Relaxed structures: P21/m HfSe3(10-1) on R-3m YOF(0001)

2 cells of HfSe3(10-1) on 6 of YOF(0001), with [010] along [1-210]; the film is strained by +1.7% and −4.4% in the plane and +0.7% along its normal. The learned potential PET-MAD placed the film on the substrate, for up to three pairs of terminations. DFT then relaxed up to 6 Å on each side of the interface, with the rest of the substrate held and the rest of the film rigid, and the same atoms of each slab alone.

The interface (36 F, 20 Hf, 36 O, 60 Se and 36 Y atoms), relaxed in r2SCAN+rVV10:
188
Lattice="3.786 0 0 0 19.6728 0 0 0 56" pbc="T T F"
F 1.896 1.097 6.837
F 0.003 4.375 6.837
F 1.896 7.654 6.837
F 0.003 10.933 6.837
F 1.896 14.212 6.837
F 0.003 17.491 6.837
Y 0 2.186 7.9
Y 1.893 5.464 7.9
Y 0 8.743 7.9
Y 1.893 12.022 7.9
Y 0 15.301 7.9
Y 1.893 18.579 7.9
O 0.002 0 8.471
O 1.895 3.279 8.471
O 0.002 6.558 8.471
O 1.895 9.836 8.471
O 0.002 13.115 8.471
O 1.895 16.394 8.471
O 0.001 2.186 10.156
O 1.894 5.465 10.156
O 0.001 8.744 10.156
O 1.894 12.023 10.156
O 0.001 15.302 10.156
O 1.894 18.58 10.156
Y 3.785 0.001 10.718
Y 1.892 3.279 10.718
Y 3.785 6.558 10.718
Y 1.892 9.837 10.718
Y 3.785 13.116 10.718
Y 1.892 16.395 10.718
F 1.893 1.093 11.778
F 0 4.372 11.778
F 1.893 7.651 11.778
F 0 10.929 11.778
F 1.893 14.208 11.778
F 0 17.487 11.778
F 0 0 13.134
F 1.893 3.279 13.134
F 0 6.558 13.134
F 1.893 9.836 13.134
F 0 13.115 13.134
F 1.893 16.394 13.134
Y 1.893 1.093 14.18
Y 0 4.372 14.18
Y 1.893 7.651 14.18
Y 0 10.929 14.18
Y 1.893 14.208 14.18
Y 0 17.487 14.18
O 0 2.186 14.736
O 1.893 5.465 14.736
O 0 8.743 14.736
O 1.893 12.022 14.736
O 0 15.301 14.736
O 1.893 18.58 14.736
O 1.893 1.093 16.453
O 0 4.372 16.453
O 1.893 7.651 16.453
O 0 10.929 16.453
O 1.893 14.208 16.453
O 0 17.487 16.453
Y 0 2.186 17.009
Y 1.893 5.465 17.009
Y 0 8.743 17.009
Y 1.893 12.022 17.009
Y 0 15.301 17.009
Y 1.893 18.58 17.009
F 0 0 18.055
F 1.893 3.279 18.055
F 0 6.558 18.055
F 1.893 9.836 18.055
F 0 13.115 18.055
F 1.893 16.394 18.055
F 3.774 2.179 19.415
F 1.838 5.475 19.435
F 3.756 8.737 19.41
F 1.905 12.016 19.415
F 0.055 15.312 19.435
F 1.923 18.574 19.41
Y 0.026 0.024 20.469
Y 1.81 3.253 20.482
Y 3.724 6.562 20.453
Y 1.867 9.86 20.469
Y 0.083 13.089 20.482
Y 1.954 16.398 20.453
O 1.919 1.073 21.028
O 3.684 4.353 21.026
O 1.835 7.691 21.036
O 3.76 10.909 21.028
O 1.995 14.189 21.025
O 0.058 17.528 21.036
O 1.717 3.214 22.737
O 3.708 6.534 22.662
O 0.176 13.051 22.737
O 1.97 16.37 22.662
O 0.036 0.1 22.78
O 1.856 9.936 22.779
Y 3.65 4.399 23.269
Y 1.821 7.645 23.258
Y 2.029 14.235 23.269
Y 0.071 17.481 23.258
Y 1.935 1.056 23.354
Y 3.744 10.892 23.354
F 1.796 5.495 24.194
F 3.712 8.656 24.174
F 0.097 15.331 24.194
F 1.966 18.492 24.174
F 3.132 2.612 24.816
F 2.546 12.448 24.816
Se 1.042 0.769 26.347
Se 0.851 10.606 26.347
Se 1.149 4.523 26.605
Se 0.744 14.36 26.605
Se 2.838 7.76 26.759
Se 2.84 17.596 26.758
Hf 2.952 2.537 27.058
Hf 2.726 12.374 27.058
Hf 0.899 8.764 28.471
Hf 0.993 18.6 28.471
Se 0.964 3.585 28.745
Se 0.928 13.422 28.745
Se 2.763 6.843 28.922
Se 2.914 16.679 28.922
Se 2.888 0.702 29.234
Se 2.791 10.539 29.234
Se 0.945 8.608 31.339
Se 0.945 18.445 31.339
Se 0.949 2.421 31.605
Se 0.949 12.258 31.605
Se 2.843 5.644 31.715
Se 2.843 15.481 31.715
Hf 2.842 0.558 32.128
Hf 2.842 10.394 32.128
Hf 0.943 6.69 33.416
Hf 0.943 16.526 33.416
Se 0.944 1.601 33.824
Se 0.944 11.438 33.824
Se 2.832 4.83 33.937
Se 2.832 14.666 33.937
Se 2.837 8.476 34.201
Se 2.837 18.312 34.201
Se 0.945 6.537 36.295
Se 0.945 16.373 36.295
Se 0.949 0.35 36.56
Se 0.949 10.186 36.56
Se 2.843 3.573 36.67
Se 2.843 13.409 36.67
Hf 2.842 8.322 37.083
Hf 2.842 18.159 37.083
Hf 0.943 4.618 38.371
Hf 0.943 14.454 38.371
Se 0.944 9.366 38.779
Se 0.944 19.203 38.779
Se 2.832 2.758 38.893
Se 2.832 12.595 38.893
Se 2.837 6.404 39.157
Se 2.837 16.241 39.157
Se 0.945 4.465 41.25
Se 0.945 14.302 41.25
Se 0.949 8.114 41.516
Se 0.949 17.951 41.516
Se 2.843 1.501 41.626
Se 2.843 11.337 41.626
Hf 2.842 6.251 42.039
Hf 2.842 16.087 42.039
Hf 0.943 2.546 43.327
Hf 0.943 12.383 43.327
Se 0.944 7.295 43.735
Se 0.944 17.131 43.735
Se 2.832 0.686 43.848
Se 2.832 10.523 43.848
Se 2.837 4.332 44.112
Se 2.837 14.169 44.112
Se 0.944 2.422 46.16
Se 0.944 12.258 46.16
Se 0.945 6.079 46.546
Se 0.945 15.915 46.546
Se 2.837 9.214 46.719
Se 2.837 19.051 46.719
Hf 2.837 4.182 47.029
Hf 2.837 14.019 47.029
Hf 0.941 0.677 48.209
Hf 0.941 10.513 48.209
Se 0.945 5.185 48.725
Se 0.945 15.021 48.725
Se 2.836 8.655 49.015
Se 2.836 18.491 49.015
Se 2.838 2.305 49.145
Se 2.838 12.141 49.145

The strained slab of P21/m HfSe3(10-1) alone (20 Hf and 60 Se atoms), relaxed in r2SCAN+rVV10:
80
Lattice="3.786 0 0 0 19.6728 0 0 0 35.84" pbc="T T F"
Se 0.945 0.795 6.493
Se 0.944 10.631 6.493
Se 0.944 4.284 6.619
Se 0.944 14.12 6.619
Se 2.837 7.779 6.913
Se 2.838 17.615 6.913
Hf 2.838 2.421 7.435
Hf 2.837 12.258 7.435
Hf 0.944 8.768 8.615
Hf 0.945 18.605 8.615
Se 0.945 3.724 8.915
Se 0.944 13.56 8.915
Se 2.836 6.863 9.082
Se 2.837 16.7 9.082
Se 2.838 0.682 9.487
Se 2.837 10.518 9.487
Se 0.944 8.602 11.532
Se 0.944 18.439 11.532
Se 0.948 2.415 11.798
Se 0.948 12.252 11.798
Se 2.842 5.638 11.908
Se 2.842 15.475 11.908
Hf 2.841 0.551 12.321
Hf 2.841 10.388 12.321
Hf 0.941 6.684 13.609
Hf 0.941 16.52 13.609
Se 0.943 1.595 14.017
Se 0.943 11.432 14.017
Se 2.83 4.824 14.13
Se 2.83 14.66 14.13
Se 2.836 8.47 14.394
Se 2.836 18.306 14.394
Se 0.944 6.531 16.488
Se 0.944 16.367 16.488
Se 0.948 0.344 16.754
Se 0.948 10.18 16.754
Se 2.842 3.567 16.863
Se 2.842 13.403 16.863
Hf 2.841 8.316 17.276
Hf 2.841 18.153 17.276
Hf 0.941 4.612 18.564
Hf 0.941 14.448 18.564
Se 0.943 9.36 18.972
Se 0.943 19.196 18.972
Se 2.83 2.752 19.086
Se 2.83 12.588 19.086
Se 2.836 6.398 19.35
Se 2.836 16.234 19.35
Se 0.944 4.459 21.444
Se 0.944 14.295 21.444
Se 0.948 8.108 21.709
Se 0.948 17.945 21.709
Se 2.842 1.495 21.819
Se 2.842 11.331 21.819
Hf 2.841 6.245 22.232
Hf 2.841 16.081 22.232
Hf 0.941 2.54 23.52
Hf 0.941 12.377 23.52
Se 0.943 7.288 23.928
Se 0.943 17.125 23.928
Se 2.83 0.68 24.042
Se 2.83 10.517 24.042
Se 2.836 4.326 24.305
Se 2.836 14.163 24.305
Se 0.942 2.416 26.354
Se 0.942 12.252 26.354
Se 0.944 6.073 26.74
Se 0.944 15.909 26.74
Se 2.836 9.208 26.912
Se 2.836 19.045 26.912
Hf 2.836 4.176 27.222
Hf 2.836 14.012 27.222
Hf 0.939 0.67 28.402
Hf 0.939 10.507 28.402
Se 0.943 5.179 28.918
Se 0.943 15.015 28.918
Se 2.834 8.649 29.208
Se 2.834 18.485 29.208
Se 2.837 2.299 29.338
Se 2.837 12.135 29.338
